Relaxed point defects in Bi3Al5O12 (Ia-3d)

Each is one defect in a periodic cell, named by the atoms that it adds and removes. Nearby atoms may have rearranged, and its site needn't be the most stable one. Unless it was free, the lattice is the bulk crystal's, which may come from another functional.

V in place of one Bi atom (Al20Bi11O48V, charge -1, atomic moments summing to 2.7 μB), loosely relaxed in r2SCAN:
80
Lattice="6.1343 6.1343 -6.1343 6.1343 6.1343 6.1343 6.1343 -6.1343 -6.1343" pbc="T T T"
O 11.995 0.533 -10.438
Al 10.843 -0.004 -9.186
Al 15.291 3.043 -9.192
O 13.518 2.647 -8.779
O 9.674 1.25 -8.628
Al 12.265 3.095 -7.655
O 8.647 3.466 -7.413
O 7.937 -0.413 -6.726
O 6.724 -4.343 -6.558
O 11.696 1.809 -6.559
O 12.824 4.343 -6.515
Bi 9.236 1.525 -6.169
Al 9.224 4.58 -6.155
Al 9.2 -1.531 -6.146
Bi 15.347 4.619 -6.129
Al 6.156 6.131 -6.128
O 6.692 1.795 -5.735
O 10.479 -0.422 -5.594
O 7.961 5.666 -5.563
O 14.062 6.565 -5.557
O 8.632 -2.632 -4.877
O 14.781 2.685 -4.861
O 9.79 3.474 -4.877
Al 6.117 3.054 -4.622
Bi 12.261 3.075 -4.587
Bi 6.15 -3.132 -4.537
O 6.569 -0.563 -4.334
O 12.661 0.584 -4.311
O 11.809 5.582 -4.316
O 9.479 7.376 -3.666
O 8.786 1.273 -3.634
O 15.8 4.889 -3.624
O 4.867 2.499 -3.494
O 7.377 3.647 -3.53
O 13.535 8.612 -3.484
V 7.704 5.799 -3.428
Bi 4.603 0 -3.069
Al 7.674 0.001 -3.061
Bi 10.734 0.012 -3.06
Al 3.078 3.07 -3.062
Al 9.184 3.074 -3.071
Bi 13.808 6.132 -3.075
Al 10.636 6.152 -3.073
O 4.854 -2.488 -2.637
O 10.998 2.53 -2.627
O 13.545 3.648 -2.639
O 8.816 -1.241 -2.486
O 2.652 1.272 -2.521
O 9.495 4.892 -2.539
O 6.552 0.54 -1.799
O 5.83 5.526 -1.808
O 11.803 6.714 -1.82
Bi 6.119 3.171 -1.554
Al 12.28 3.076 -1.511
Bi 12.236 9.17 -1.544
O 8.618 2.648 -1.278
O 3.65 3.493 -1.269
O 9.773 8.779 -1.261
O 4.338 -0.427 -0.575
O 10.478 0.442 -0.532
O 11.708 4.35 -0.432
O 7.951 6.556 -0.438
Bi 9.187 4.665 -0.057
Al 6.126 0.01 -0.001
Al 9.193 1.556 0.005
Al 6.179 6.145 -0.024
Al 12.264 6.121 0.002
Al 9.203 7.679 0.022
Bi 3.083 1.515 0.082
O 5.546 1.797 0.424
O 6.706 4.326 0.439
O 11.681 10.462 0.407
O 10.482 6.567 0.575
O 9.764 2.639 1.28
Al 6.135 3.051 1.531
O 8.77 4.87 2.499
O 4.854 3.591 2.641
Al 9.208 3.071 3.05
Al 7.668 6.142 3.067
O 6.553 5.57 4.337

V in place of one Bi atom (Al20Bi11O48V, charge +1, atomic moments summing to 0.9 μB), loosely relaxed in r2SCAN:
80
Lattice="6.1343 6.1343 -6.1343 6.1343 6.1343 6.1343 6.1343 -6.1343 -6.1343" pbc="T T T"
O 12.071 0.516 -10.481
Al 10.874 0.026 -9.254
Al 15.262 3.042 -9.185
Al 9.212 3.056 -9.2
O 13.499 2.673 -8.78
O 9.724 1.247 -8.626
Al 12.249 3.105 -7.654
O 8.656 3.477 -7.402
O 7.937 -0.41 -6.73
O 6.758 -4.348 -6.579
O 11.734 1.792 -6.565
O 12.803 4.356 -6.51
Al 9.223 -1.529 -6.181
Bi 9.269 1.497 -6.211
Al 9.235 4.563 -6.12
Bi 15.324 4.601 -6.143
Al 12.238 6.13 -6.104
O 10.554 -0.433 -5.785
O 6.678 1.788 -5.735
O 14.053 6.557 -5.549
O 7.944 5.612 -5.403
O 8.636 -2.615 -4.891
O 9.821 3.444 -4.868
O 14.805 2.703 -4.846
Al 6.091 3.06 -4.651
Bi 12.265 3.075 -4.586
Bi 6.202 -3.032 -4.538
O 6.57 -0.594 -4.322
O 12.644 0.605 -4.262
O 11.773 5.609 -4.3
O 8.774 1.275 -3.627
O 7.399 3.734 -3.606
O 15.843 4.896 -3.586
O 9.275 7.278 -3.632
O 4.902 2.477 -3.479
O 13.538 8.618 -3.47
V 7.636 5.699 -3.39
Bi 4.59 0.004 -3.063
Al 7.672 -0.004 -3.059
Al 9.189 3.047 -3.091
Al 3.104 3.081 -3.059
Bi 13.801 6.116 -3.06
Al 10.581 6.176 -3.085
Bi 10.719 0.075 -2.937
O 9.307 4.942 -2.674
O 4.849 -2.47 -2.648
O 10.979 2.559 -2.604
O 13.554 3.662 -2.644
O 8.817 -1.23 -2.464
O 2.658 1.272 -2.505
O 6.215 5.64 -2.135
O 6.553 0.595 -1.791
O 11.745 6.705 -1.822
Bi 12.213 9.136 -1.557
Bi 6.194 2.962 -1.502
Al 12.292 3.092 -1.509
O 8.583 2.642 -1.293
O 3.665 3.449 -1.268
O 9.754 8.769 -1.257
O 4.308 -0.412 -0.561
O 10.483 0.47 -0.562
O 11.71 4.358 -0.431
O 7.968 6.557 -0.367
Al 0.012 -0.006 -0.006
Bi 3 1.55 0.01
Al 9.173 1.553 0.006
Al 12.257 6.123 -0.001
Al 9.225 7.68 0.05
Bi 9.128 4.657 0.097
Al 6.231 6.183 0.075
O 5.57 1.815 0.395
O 6.709 4.331 0.433
O 11.654 10.472 0.393
O 10.482 6.548 0.622
O 9.743 2.637 1.282
Al 6.13 3.058 1.549
O 8.756 4.873 2.461
O 4.814 3.508 2.641
Al 7.668 6.15 3.084
O 6.575 5.57 4.364

Fe in place of one Al atom (Al19Bi12FeO48, charge -1, atomic moments summing to 3.8 μB), loosely relaxed in r2SCAN:
80
Lattice="6.1343 6.1343 -6.1343 6.1343 6.1343 6.1343 6.1343 -6.1343 -6.1343" pbc="T T T"
O 11.832 0.58 -10.479
Al 10.736 0 -9.204
O 13.503 2.511 -8.792
O 9.638 1.274 -8.623
Al 12.251 3.058 -7.674
O 8.645 3.473 -7.388
O 7.97 -0.407 -6.691
O 11.679 1.794 -6.567
O 12.865 4.313 -6.594
O 6.693 -4.318 -6.541
Al 9.22 -1.529 -6.145
Al 6.17 0.021 -6.116
Al 12.265 0 -6.128
Bi 9.221 1.542 -6.132
Al 9.194 4.599 -6.128
Bi 15.358 4.597 -6.135
O 6.728 1.819 -5.676
O 10.476 -0.42 -5.559
O 7.928 5.713 -5.569
O 14.105 6.543 -5.582
O 8.608 -2.607 -4.887
O 14.777 2.661 -4.882
O 9.765 3.522 -4.83
Bi 6.112 -3.065 -4.607
Al 6.117 3.078 -4.598
Bi 12.256 3.13 -4.601
O 12.026 5.445 -4.406
O 6.555 -0.563 -4.336
O 12.685 0.533 -4.338
O 9.449 7.468 -3.755
O 8.783 1.264 -3.629
O 15.772 4.861 -3.648
O 4.859 2.491 -3.491
O 7.368 3.622 -3.477
O 13.545 8.631 -3.493
Al 3.07 -3.058 -3.065
Al 9.165 -3.046 -3.09
Bi 4.581 0 -3.067
Al 7.668 -0.001 -3.069
Bi 10.763 0 -3.065
Al 3.07 3.06 -3.068
Bi 7.65 6.14 -3.068
Fe 10.735 6.112 -3.079
Bi 13.81 6.137 -3.067
Al 9.164 3.046 -3.045
O 4.859 -2.489 -2.645
O 10.993 2.523 -2.632
O 13.545 3.635 -2.644
O 8.784 -1.264 -2.507
O 2.654 1.268 -2.541
O 9.443 4.8 -2.375
O 6.555 0.561 -1.801
O 5.696 5.554 -1.792
O 12.017 6.824 -1.734
Bi 6.112 3.067 -1.532
Al 12.277 3.074 -1.534
Bi 12.246 9.129 -1.538
O 3.659 3.501 -1.276
O 9.766 8.749 -1.304
O 8.608 2.608 -1.248
O 10.478 0.422 -0.576
O 7.926 6.558 -0.567
O 4.344 -0.435 -0.543
O 11.707 4.369 -0.454
Bi 9.216 4.597 -0.064
Al 6.174 -0.023 -0.023
Al 9.221 1.53 0.009
Al 9.194 7.669 -0.008
Bi 3.088 1.536 0.07
O 6.693 4.32 0.407
O 11.679 10.475 0.431
O 5.573 1.765 0.452
O 10.476 6.569 0.543
O 9.793 2.635 1.275
Al 6.143 3.059 1.532
O 8.786 4.867 2.539
O 4.859 3.611 2.629
Al 7.668 6.136 3.066
O 6.551 5.608 4.336
Al 6.134 6.135 6.124

Fe in place of one Al atom (Al19Bi12FeO48, charge +1, atomic moments summing to 3.9 μB), relaxed in r2SCAN:
80
Lattice="6.1343 6.1343 -6.1343 6.1343 6.1343 6.1343 6.1343 -6.1343 -6.1343" pbc="T T T"
O 11.845 0.545 -10.505
Al 10.73 -0.021 -9.202
O 13.532 2.497 -8.783
O 9.639 1.263 -8.645
Al 12.26 3.066 -7.67
O 8.631 3.476 -7.408
O 7.937 -0.417 -6.714
O 6.796 -4.22 -6.561
O 11.692 1.798 -6.557
O 12.838 4.333 -6.557
Bi 9.202 1.547 -6.162
Al 9.206 4.593 -6.159
Al 9.199 -1.52 -6.135
Al 6.136 0 -6.136
Bi 15.34 4.557 -6.117
O 6.715 1.773 -5.708
O 7.902 5.699 -5.579
O 14.081 6.55 -5.561
O 10.472 -0.422 -5.544
O 8.636 -2.633 -4.862
O 14.778 2.65 -4.881
O 9.765 3.499 -4.873
Bi 6.179 -2.987 -4.611
Al 6.129 3.019 -4.581
Bi 12.242 3.087 -4.604
O 6.564 -0.59 -4.331
O 12.692 0.562 -4.336
O 11.847 5.561 -4.339
O 8.801 1.251 -3.637
O 15.761 4.857 -3.648
O 9.613 7.401 -3.631
O 4.866 2.47 -3.457
O 7.402 3.615 -3.49
O 13.537 8.618 -3.488
Al 3.069 -3.067 -3.069
Al 7.672 -0.003 -3.059
Bi 10.714 -0.023 -3.135
Al 3.068 3.067 -3.069
Al 9.203 3.067 -3.069
Al 10.734 6.138 -3.078
Bi 13.811 6.138 -3.094
Bi 4.595 -0.004 -3.044
Bi 7.692 6.157 -3.003
O 13.539 3.665 -2.68
O 4.869 -2.483 -2.649
O 11.004 2.52 -2.647
O 8.793 -1.266 -2.507
O 2.645 1.278 -2.49
O 9.605 4.884 -2.5
O 6.559 0.574 -1.798
O 5.714 5.573 -1.803
O 11.842 6.725 -1.806
Al 12.277 3.116 -1.557
Bi 6.164 3.048 -1.533
Bi 12.227 9.123 -1.526
O 8.64 2.637 -1.264
O 3.627 3.485 -1.257
O 9.769 8.767 -1.276
O 4.324 -0.415 -0.576
O 10.503 0.436 -0.559
O 7.933 6.557 -0.594
O 11.691 4.362 -0.429
Al 6.136 0 -0.002
Al 9.2 1.543 0.022
Bi 3.065 1.578 -0.021
Bi 9.203 4.588 0.025
Al 6.135 6.134 -0.002
Al 9.207 7.654 -0.003
O 5.568 1.802 0.419
O 6.714 4.337 0.419
O 11.609 10.355 0.423
O 10.469 6.551 0.576
O 9.775 2.659 1.27
Al 6.146 3.069 1.532
O 8.767 4.871 2.507
O 4.873 3.638 2.646
Al 3.068 3.067 3.066
Al 7.676 6.156 3.063
O 6.561 5.589 4.366
Fe 6.135 6.134 6.132

Fe in place of one Al atom (Al19Bi12FeO48, charge +3, atomic moments summing to 3.8 μB), relaxed in r2SCAN:
80
Lattice="6.1343 6.1343 -6.1343 6.1343 6.1343 6.1343 6.1343 -6.1343 -6.1343" pbc="T T T"
O 11.864 0.545 -10.509
Al 10.729 -0.023 -9.209
O 13.536 2.492 -8.777
O 9.636 1.264 -8.645
Al 12.268 3.062 -7.661
O 8.626 3.475 -7.412
O 7.94 -0.404 -6.717
O 6.677 -4.378 -6.547
O 11.692 1.807 -6.534
O 12.862 4.332 -6.548
Bi 9.203 1.546 -6.154
Al 9.196 4.591 -6.159
Bi 15.266 4.577 -6.16
Al 9.198 -1.525 -6.139
Al 6.136 0 -6.136
O 6.691 1.81 -5.718
O 7.892 5.722 -5.586
O 14.082 6.549 -5.581
O 10.471 -0.418 -5.546
O 8.625 -2.642 -4.87
O 14.752 2.658 -4.884
O 9.764 3.498 -4.872
Bi 6.163 -2.992 -4.577
Al 6.159 3.074 -4.593
Bi 12.25 3.073 -4.589
O 6.55 -0.595 -4.333
O 12.681 0.56 -4.329
O 11.869 5.552 -4.333
O 8.794 1.25 -3.647
O 15.746 4.859 -3.642
O 9.627 7.399 -3.645
O 4.875 2.513 -3.493
O 7.41 3.639 -3.47
O 13.52 8.617 -3.48
Al 3.069 -3.067 -3.069
Bi 4.584 0.012 -3.074
Al 7.659 0.003 -3.064
Bi 10.708 -0.029 -3.14
Al 3.069 3.067 -3.069
Al 9.203 3.067 -3.069
Al 10.747 6.131 -3.074
Bi 13.822 6.123 -3.064
Bi 7.698 6.164 -2.997
O 4.885 -2.482 -2.658
O 10.996 2.495 -2.667
O 13.53 3.622 -2.644
O 8.779 -1.264 -2.493
O 2.66 1.276 -2.495
O 9.611 4.885 -2.49
O 6.536 0.583 -1.805
O 5.724 5.575 -1.809
O 11.855 6.73 -1.804
Bi 12.243 9.127 -1.561
Bi 6.156 3.061 -1.549
Al 12.246 3.06 -1.545
O 8.641 2.637 -1.266
O 3.654 3.476 -1.254
O 9.78 8.776 -1.268
O 4.324 -0.415 -0.557
O 10.514 0.413 -0.552
O 7.934 6.553 -0.592
O 11.715 4.325 -0.42
Fe 0.002 0 -0.002
Al 6.136 0 -0.002
Al 9.21 1.544 0.021
Bi 3.139 1.558 0.022
Bi 9.202 4.589 0.016
Al 6.135 6.134 -0.002
Al 9.207 7.659 0.001
O 5.544 1.803 0.41
O 6.713 4.327 0.396
O 11.728 10.513 0.409
O 10.466 6.539 0.579
O 9.78 2.66 1.275
Al 6.138 3.072 1.523
O 8.769 4.871 2.507
O 4.869 3.643 2.639
Al 3.069 3.067 3.066
Al 7.677 6.158 3.071
O 6.542 5.59 4.372

Fe in place of one Al atom (Al19Bi12FeO48, charge -3, atomic moments summing to 3.8 μB), loosely relaxed in r2SCAN:
80
Lattice="6.1343 6.1343 -6.1343 6.1343 6.1343 6.1343 6.1343 -6.1343 -6.1343" pbc="T T T"
O 11.838 0.57 -10.461
Al 10.68 0.075 -9.226
O 13.498 2.602 -8.776
O 9.577 1.331 -8.65
O 11.635 -0.409 -7.84
Al 12.237 3.086 -7.665
O 8.631 3.494 -7.392
O 7.943 -0.397 -6.717
O 12.862 4.308 -6.561
O 6.695 -4.326 -6.536
O 11.64 1.844 -6.532
Al 9.189 -1.512 -6.154
Bi 9.213 1.542 -6.189
Al 12.202 0.044 -6.075
Al 9.215 4.607 -6.136
Bi 15.393 4.605 -6.076
Al 6.189 6.131 -6.11
O 6.679 1.775 -5.735
O 7.967 5.723 -5.627
O 14.11 6.531 -5.585
O 10.424 -0.395 -5.502
O 8.559 -2.56 -4.883
O 14.805 2.675 -4.857
O 9.856 3.484 -4.893
Bi 6.154 -3.121 -4.578
Al 6.121 3.022 -4.631
Bi 12.266 3.155 -4.605
O 6.546 -0.546 -4.356
O 12.01 5.442 -4.399
O 12.673 0.545 -4.314
O 9.549 7.612 -3.801
O 8.816 1.216 -3.68
O 7.512 3.499 -3.695
O 15.772 4.884 -3.671
O 4.871 2.495 -3.518
O 13.507 8.649 -3.485
Fe 10.57 6.187 -3.153
Al 9.13 -3.024 -3.071
Al 7.681 -0.022 -3.091
Bi 10.774 -0.043 -3.057
Bi 4.618 0.054 -3.064
Al 9.254 2.958 -3.111
Bi 13.706 6.124 -3.053
Al 3.104 3.081 -3.033
Bi 7.633 5.779 -2.761
O 4.842 -2.485 -2.642
O 11.042 2.436 -2.644
O 13.545 3.656 -2.63
O 8.796 -1.255 -2.494
O 2.655 1.285 -2.55
O 9.673 4.658 -2.441
O 6.57 0.466 -1.82
O 11.962 6.802 -1.774
Al 12.284 3.058 -1.531
Bi 6.376 3.281 -1.53
Bi 12.23 9.121 -1.546
O 8.662 2.499 -1.312
O 3.616 3.534 -1.271
O 9.772 8.756 -1.282
O 4.364 -0.43 -0.558
O 10.507 0.395 -0.531
O 11.719 4.345 -0.453
O 7.866 6.637 -0.495
Bi 9.157 4.573 -0.136
Al 6.182 -0.013 -0.031
Al 9.238 1.497 0.013
Al 12.266 6.123 -0.014
Al 9.195 7.684 0.012
Bi 3.148 1.54 0.11
O 11.7 10.46 0.435
O 5.588 1.728 0.499
O 6.586 4.359 0.51
O 10.448 6.541 0.512
O 9.734 2.649 1.252
Al 6.08 3.039 1.557
O 8.777 4.875 2.522
O 4.84 3.667 2.662
Al 9.179 3.107 3.051
Al 7.681 6.142 3.071
O 6.567 5.599 4.339

Fe in place of one Al atom (Al19Bi12FeO48, charge -2, atomic moments summing to 2.9 μB), loosely relaxed in r2SCAN:
80
Lattice="6.1343 6.1343 -6.1343 6.1343 6.1343 6.1343 6.1343 -6.1343 -6.1343" pbc="T T T"
O 11.828 0.61 -10.486
Al 10.754 0.001 -9.205
Al 9.209 3.067 -9.185
O 13.531 2.532 -8.789
O 9.646 1.272 -8.604
Al 12.266 3.054 -7.678
O 8.658 3.483 -7.373
O 7.955 -0.383 -6.709
O 11.691 1.789 -6.579
O 12.853 4.308 -6.584
O 6.69 -4.312 -6.537
Al 9.206 -1.506 -6.177
Bi 9.236 1.539 -6.177
Al 6.137 -6.121 -6.125
Al 6.162 0.027 -6.123
Al 9.205 4.608 -6.104
Bi 15.379 4.589 -6.1
Al 12.293 6.107 -6.146
O 6.716 1.825 -5.684
O 10.473 -0.414 -5.586
O 7.939 5.728 -5.561
O 14.09 6.514 -5.56
O 8.573 -2.54 -4.908
O 14.79 2.655 -4.899
O 9.781 3.507 -4.821
Bi 6.127 -3.093 -4.605
Al 6.128 3.08 -4.595
Bi 12.219 3.168 -4.602
O 12.688 0.503 -4.352
O 11.98 5.438 -4.389
O 6.546 -0.542 -4.336
O 9.511 7.649 -3.859
O 15.78 4.864 -3.67
O 8.782 1.244 -3.637
O 4.864 2.496 -3.499
O 7.393 3.595 -3.483
O 13.536 8.629 -3.49
Al 9.167 -2.978 -3.112
Bi 4.586 0.002 -3.064
Al 7.664 -0.004 -3.068
Bi 10.784 -0.003 -3.068
Bi 7.805 6.14 -3.077
Bi 13.709 6.132 -3.073
Al 9.159 2.97 -3.023
Fe 10.479 6.117 -3.01
O 13.535 3.641 -2.652
O 4.867 -2.494 -2.639
O 2.653 1.279 -2.578
O 11.007 2.457 -2.627
O 8.783 -1.251 -2.497
O 9.485 4.613 -2.272
O 6.546 0.537 -1.8
O 5.699 5.529 -1.79
O 12 6.852 -1.747
Bi 6.119 3.099 -1.543
Al 12.275 3.067 -1.538
Bi 12.229 9.111 -1.53
O 3.649 3.521 -1.296
O 9.782 8.749 -1.317
O 8.569 2.538 -1.225
O 10.473 0.415 -0.553
O 7.939 6.543 -0.577
O 4.344 -0.431 -0.543
O 11.727 4.363 -0.451
Bi 9.231 4.568 -0.051
Al 9.207 1.504 0.04
Al 6.136 6.127 -0.015
Al 9.203 7.661 -0.026
Bi 3.116 1.565 0.071
O 5.591 1.776 0.442
O 6.693 4.317 0.399
O 11.692 10.483 0.442
O 10.477 6.561 0.537
O 9.781 2.615 1.294
Al 6.14 3.068 1.532
O 4.877 3.68 2.624
O 8.785 4.856 2.566
Al 9.207 9.201 3.049
Al 7.672 6.137 3.064
O 6.556 5.638 4.346

Fe in place of one Al atom (Al19Bi12FeO48, charge +2, atomic moments summing to 2.9 μB), relaxed in r2SCAN:
80
Lattice="6.1343 6.1343 -6.1343 6.1343 6.1343 6.1343 6.1343 -6.1343 -6.1343" pbc="T T T"
O 11.863 0.542 -10.509
Al 10.727 -0.022 -9.207
O 13.538 2.493 -8.776
O 9.639 1.265 -8.645
Al 12.268 3.06 -7.66
O 8.625 3.483 -7.415
O 7.938 -0.406 -6.715
O 12.865 4.335 -6.559
O 6.676 -4.378 -6.546
O 11.691 1.803 -6.544
Bi 9.215 1.55 -6.161
Al 9.196 4.592 -6.157
Bi 15.259 4.573 -6.158
Al 9.196 -1.524 -6.139
Al 6.136 0 -6.136
O 6.689 1.811 -5.721
O 7.892 5.722 -5.586
O 14.082 6.55 -5.581
O 10.471 -0.423 -5.544
O 8.627 -2.64 -4.869
O 14.758 2.656 -4.884
O 9.76 3.503 -4.871
Bi 6.16 -2.989 -4.576
Al 6.159 3.073 -4.593
Bi 12.243 3.079 -4.587
O 6.56 -0.594 -4.337
O 12.683 0.554 -4.328
O 11.861 5.557 -4.336
O 8.795 1.25 -3.645
O 15.751 4.858 -3.645
O 9.624 7.399 -3.641
O 4.872 2.511 -3.506
O 7.414 3.644 -3.484
O 13.52 8.622 -3.481
Al 3.069 -3.067 -3.069
Bi 4.589 0.024 -3.079
Al 7.661 0.003 -3.062
Bi 10.711 -0.022 -3.139
Al 3.069 3.067 -3.069
Al 9.203 3.067 -3.069
Al 10.744 6.132 -3.076
Bi 13.817 6.111 -3.059
Bi 7.694 6.156 -2.998
O 4.886 -2.487 -2.657
O 10.992 2.491 -2.654
O 13.534 3.623 -2.632
O 8.781 -1.264 -2.496
O 2.655 1.276 -2.493
O 9.611 4.885 -2.493
O 6.544 0.578 -1.802
O 5.723 5.581 -1.81
O 11.846 6.729 -1.801
Bi 6.163 3.056 -1.551
Bi 12.245 9.124 -1.562
Al 12.247 3.061 -1.544
O 8.646 2.632 -1.267
O 3.647 3.478 -1.254
O 9.779 8.775 -1.269
O 4.324 -0.415 -0.557
O 10.514 0.413 -0.551
O 7.935 6.557 -0.593
O 11.716 4.324 -0.417
Fe 0.001 0 -0.002
Al 6.136 0 -0.002
Al 9.209 1.543 0.02
Bi 3.147 1.562 0.02
Bi 9.191 4.585 0.023
Al 6.136 6.134 -0.002
Al 9.21 7.659 0.001
O 5.54 1.8 0.421
O 6.714 4.332 0.407
O 11.73 10.513 0.408
O 10.468 6.541 0.577
O 9.781 2.652 1.277
Al 6.138 3.074 1.523
O 8.767 4.87 2.508
O 4.867 3.641 2.638
Al 3.069 3.067 3.065
Al 7.679 6.157 3.069
O 6.543 5.593 4.371

Fe in place of one Al atom (Al19Bi12FeO48, atomic moments summing to 4.8 μB), loosely relaxed in r2SCAN:
80
Lattice="6.1343 6.1343 -6.1343 6.1343 6.1343 6.1343 6.1343 -6.1343 -6.1343" pbc="T T T"
O 11.848 0.57 -10.47
Al 10.734 0 -9.204
O 13.521 2.501 -8.791
O 9.624 1.267 -8.632
Al 12.261 3.064 -7.675
O 8.637 3.486 -7.396
O 7.949 -0.412 -6.702
O 6.7 -4.329 -6.555
O 11.694 1.799 -6.562
O 12.854 4.326 -6.578
Al 9.21 -1.526 -6.139
Al 6.155 0.008 -6.11
Bi 9.204 1.533 -6.126
Al 9.201 4.605 -6.128
Bi 15.339 4.6 -6.144
O 6.719 1.808 -5.691
O 10.475 -0.419 -5.562
O 7.931 5.716 -5.568
O 14.084 6.546 -5.568
O 8.619 -2.625 -4.876
O 14.771 2.648 -4.874
O 9.765 3.501 -4.849
Bi 6.132 -3.062 -4.609
Al 6.127 3.071 -4.595
Bi 12.278 3.066 -4.607
O 11.93 5.499 -4.377
O 6.554 -0.572 -4.329
O 12.691 0.566 -4.335
O 9.54 7.441 -3.706
O 8.782 1.263 -3.638
O 15.758 4.868 -3.639
O 4.862 2.496 -3.486
O 7.387 3.634 -3.479
O 13.539 8.633 -3.487
Al 3.068 -3.064 -3.068
Al 9.183 -3.044 -3.076
Bi 4.587 0.001 -3.067
Al 7.669 -0.001 -3.069
Bi 10.747 0.001 -3.068
Al 9.182 3.044 -3.061
Al 3.067 3.065 -3.068
Bi 7.637 6.135 -3.068
Fe 10.734 6.134 -3.068
Bi 13.833 6.134 -3.067
O 4.863 -2.495 -2.65
O 10.998 2.508 -2.646
O 13.538 3.636 -2.649
O 8.782 -1.263 -2.498
O 2.648 1.267 -2.504
O 9.54 4.828 -2.43
O 6.554 0.571 -1.807
O 5.713 5.564 -1.802
O 11.929 6.77 -1.759
Bi 6.131 3.06 -1.528
Al 12.27 3.074 -1.536
Bi 12.278 9.202 -1.528
O 8.618 2.625 -1.26
O 3.644 3.494 -1.27
O 9.765 8.767 -1.287
O 4.339 -0.421 -0.561
O 10.476 0.419 -0.574
O 7.931 6.553 -0.569
O 11.704 4.353 -0.436
Al 6.156 -0.007 -0.026
Bi 3.057 1.537 0
Al 9.21 1.526 0.003
Bi 9.192 4.598 -0.003
Al 6.134 6.135 0.002
Al 9.201 7.664 -0.008
O 5.57 1.781 0.433
O 6.7 4.329 0.419
O 11.695 10.47 0.426
O 10.473 6.555 0.56
O 9.778 2.641 1.268
Al 6.136 3.06 1.534
O 8.782 4.867 2.503
O 4.865 3.626 2.644
Al 7.671 6.135 3.065
O 6.558 5.569 4.332
Al 6.135 6.134 6.129
